Relaxed structures from a DFT study of a regular Si-O bond near the interface of amorphous HfO2 on amorphous SiO2

They can include metastable forms and reference structures, such as a clean host or a free molecule. Learned potentials proposed many of the starting structures, and made any amorphous part.

A reaction's end (H2Hf40O151Si35), relaxed in HSE06:
228
Lattice="11 0 0 0 11 0 0 0 24.3671" pbc="T T T"
O 7.009 3.698 0.092
Si 7.965 2.384 0.203
Hf 8.016 7.365 0.17
Hf 3.315 10.789 0.217
O 1.193 3.289 0.561
O 0.807 8.775 0.595
O 6.999 1.273 0.943
Hf 4.312 7.62 0.895
O 9.282 2.813 1.086
Hf 10.567 4.628 1.148
O 6.223 8.028 1.219
O 1.651 0.292 1.278
O 9.004 8.72 1.418
Hf 10.822 10.45 1.41
O 8.704 5.838 1.503
Hf 7.244 10.1 1.491
O 3.979 0.922 1.869
O 3.461 9.313 1.854
O 8.987 0.153 1.988
Hf 2.226 2.129 2.069
O 0.638 5.867 2.282
O 4.134 3.401 2.537
O 3.422 6.724 2.467
Hf 5.629 1.975 2.713
O 0.129 1.369 2.896
O 5.813 10.817 2.938
O 7.356 3.025 2.983
O 0.174 9.147 3.004
Hf 9.214 1.887 3.113
O 9.797 4.127 3.223
Hf 7.887 4.978 3.23
Hf 1.595 7.637 3.206
O 7.511 9.153 3.31
O 1.474 3.45 3.412
Hf 9.308 8.305 3.418
Hf 3.7 10.476 3.487
O 5.965 5.516 3.639
Hf 3.994 5.118 3.686
O 2.52 1.027 3.916
Hf 0.374 4.988 4.319
O 8.326 6.685 4.334
O 8.154 0.6 4.374
O 10.896 7.109 4.384
O 2.723 8.778 4.433
O 5.322 1.705 4.639
O 2.171 5.992 4.59
Hf 6.639 10.111 4.851
Hf 1.096 1.97 5.001
O 9.98 2.321 5.164
O 4.647 10.179 5.208
O 3.857 3.901 5.33
O 9.261 9.099 5.319
O 7.634 4.441 5.431
O 6.114 8.179 5.433
O 4.454 6.3 5.558
O 0.254 0.171 5.712
Hf 6.528 6.237 5.701
O 1.256 3.879 5.819
O 10.167 5.3 5.995
Hf 9.169 0.347 6.093
Hf 4.084 8.371 6.101
Hf 9.816 7.298 6.2
Hf 4.423 2.213 6.35
O 2.396 1.648 6.628
Hf 9.072 3.627 6.566
Hf 2.729 5.146 6.593
O 7.27 10.661 6.695
O 8.047 6.796 7.051
O 0.44 8.035 7.122
O 8.356 1.845 7.164
Hf 0.773 10.082 7.262
O 2.709 9.66 7.381
O 4.844 0.57 7.53
O 3.2 6.99 7.489
O 5.892 2.878 7.598
O 5.039 8.774 7.828
O 9.763 10.306 7.788
O 3.403 3.688 7.947
O 0.005 3.074 8.022
O 1.23 5.54 8.045
O 5.828 5.768 8.036
Hf 6.732 0.962 8.231
O 8.823 4.322 8.428
Hf 1.808 2.249 8.518
O 0.831 0.481 8.708
Hf 1.69 7.446 8.769
Hf 7.776 6.065 8.942
Hf 4.003 10.337 8.948
Hf 5.111 4.002 9.245
Hf 4.9 7.378 9.246
Hf 10.794 4.637 9.254
O 9.751 6.514 9.313
O 3.284 1.241 9.526
O 8.409 1.085 9.643
O 6.878 7.713 9.635
O 0.432 8.946 9.572
O 6.03 10.421 9.554
O 3.229 8.48 9.69
Hf 10.062 10.793 9.766
O 3.89 5.766 9.956
O 5.934 2.193 10.057
O 6.901 4.59 10.146
O 1.377 3.572 10.293
O 1.163 6.351 10.508
Hf 7.927 2.841 10.632
O 9.058 9.228 10.742
O 9.813 3.583 10.843
Hf 10.483 7.676 10.912
O 3.961 3.605 11
Hf 7.023 9.358 11.017
O 10.803 0.891 11.175
O 3.872 10.566 11.339
Hf 4.176 1.636 11.415
Hf 2.647 5.084 11.454
O 5.173 8.366 11.454
O 7.055 0.128 11.914
Hf 0.285 2.611 11.899
O 9.691 6.115 12.032
O 7.367 6.885 12.022
Si 4.16 9.322 12.327
O 2.351 1.837 12.356
H 6.466 6.897 12.36
O 7.772 2.511 12.526
O 0.33 8.169 12.589
Si 6.865 1.253 13.043
O 5.317 1.697 13.014
O 1.094 4.331 13.005
O 3.631 5.901 12.988
Si 8.552 6.47 13.072
O 2.891 8.664 13.097
O 7.383 9.034 13.201
H 8.267 8.778 13.555
O 5.059 9.83 13.619
O 0.311 1.921 13.785
Si 1.82 1.405 13.861
Si 10.933 7.644 14.048
O 9.266 7.66 14.043
O 7.807 5.512 14.11
O 1.893 10.834 14.051
Si 4.482 6.088 14.341
O 5.588 7.337 14.269
Si 6.157 8.863 14.291
O 9.75 3.983 14.433
Si 0.298 4.564 14.444
Si 2.175 9.316 14.423
O 7.358 0.812 14.524
O 5.205 4.663 14.641
O 0.317 6.175 14.551
O 2.757 2.154 14.922
O 0.8 8.646 14.977
Si 8.472 4.583 15.247
O 6.922 9.438 15.596
O 3.641 6.406 15.699
O 3.221 9.265 15.652
Si 7.581 10.941 15.844
O 7.257 3.7 15.886
O 0.839 4.029 15.871
Si 5.636 3.909 16.015
O 9.142 0.027 16.298
O 4.913 2.484 16.28
Si 3.37 2.025 16.404
O 9.12 5.445 16.446
O 0.263 1.563 16.841
O 3.069 0.546 16.942
O 6.775 0.44 17.144
Si 0.914 3.042 17.149
Si 3.296 9.976 17.091
O 5.09 4.847 17.239
Si 4.295 6.27 17.184
O 2.507 2.945 17.421
O 5.447 7.367 17.438
Si 9.986 0.775 17.475
O 4.751 9.852 17.698
Si 9.003 5.787 18.012
O 2.327 9.179 18.102
Si 6.111 10.453 18.226
O 9.14 1.919 18.272
O 3.159 6.592 18.287
O 7.776 6.733 18.281
O 0.169 3.552 18.503
O 10.321 6.565 18.502
Si 6.516 7.609 18.622
O 6.998 9.15 18.593
O 10.391 10.695 18.612
O 8.736 4.439 18.848
Si 9.702 3.189 19.115
Si 2.635 7.923 19.082
O 5.899 0.307 19.559
O 1.296 7.553 19.836
Si 10.734 7.256 19.898
O 5.955 7.159 20.075
Si 9.898 10.255 20.097
O 3.703 8.405 20.209
O 9.944 8.646 20.173
O 8.402 10.781 20.398
Si 7.007 0.533 20.696
O 9.677 2.918 20.722
O 7.215 2.115 20.809
O 10.457 6.214 21.111
Si 4.767 7.567 21.097
O 10.87 10.931 21.203
Si 8.349 2.881 21.659
O 3.974 6.283 21.677
O 7.788 4.343 22.031
O 6.359 10.981 22.053
O 5.428 8.5 22.263
O 0.985 1.895 22.597
Si 0.412 0.363 22.653
O 5.184 4.226 22.683
Si 10.627 6.611 22.675
O 0.988 7.546 22.66
O 2.581 4.137 22.765
Si 3.868 5.16 22.86
Si 6.144 9.74 23.023
O 1.711 10.311 22.96
O 8.521 2.067 23.064
Si 6.665 4.638 23.17
O 9.376 7.467 23.15
Si 1.963 2.83 23.509
O 6.745 6.165 23.591
Si 1.57 8.717 23.568
O 10.74 5.361 23.705
O 3.17 8.646 23.844
O 7.502 9.354 23.809
O 10.448 0.073 23.883
O 3.092 1.827 24.099
O 3.899 5.951 24.257
O 5.262 10.282 24.285
